Relaxed point defects in Al6SrLa (P4/nmm)

Each is one defect in a periodic cell, named by the atoms that it adds and removes. Nearby atoms may have rearranged, and its site needn't be the most stable one. Unless it was free, the lattice is the bulk crystal's, which may come from another functional.

One interstitial H atom (Al24HLa4Sr4, net moment 1.2 μB), relaxed in r2SCAN with the lattice free:
33
Lattice="0 4.4088 0 4.4088 0 0 0 0.0001 -37.7694" pbc="T T T"
Al 0.066 2.204 -36.271
Sr 2.27 4.408 -34.977
Al 0.066 2.204 -33.627
Al 2.27 2.204 -32.134
Al 0.066 4.408 -32.135
Al 2.27 4.408 -30.47
La 0.066 2.204 -29.667
La 2.27 4.408 -27.037
Al 0.066 2.204 -26.233
Al 2.27 2.204 -24.57
Al 0.066 4.408 -24.568
Al 2.27 4.408 -23.077
Sr 0.066 2.204 -21.726
Al 2.27 4.408 -20.433
Al 2.27 2.204 -18.93
Al 0.066 4.408 -18.93
Al 0.066 2.204 -17.425
Sr 2.27 4.408 -16.114
Al 0.066 2.204 -14.79
Al 2.27 2.204 -13.289
Al 0.066 4.408 -13.284
Al 2.27 4.408 -11.656
La 0.066 2.204 -10.704
H 0.066 4.408 -9.467
La 2.27 4.408 -8.23
Al 0.066 2.204 -7.278
Al 0.066 4.408 -5.65
Al 2.27 2.204 -5.645
Al 2.27 4.408 -4.144
Sr 0.066 2.204 -2.82
Al 2.27 4.408 -1.509
Al 2.27 2.204 -0.004
Al 0.066 4.408 -0.004
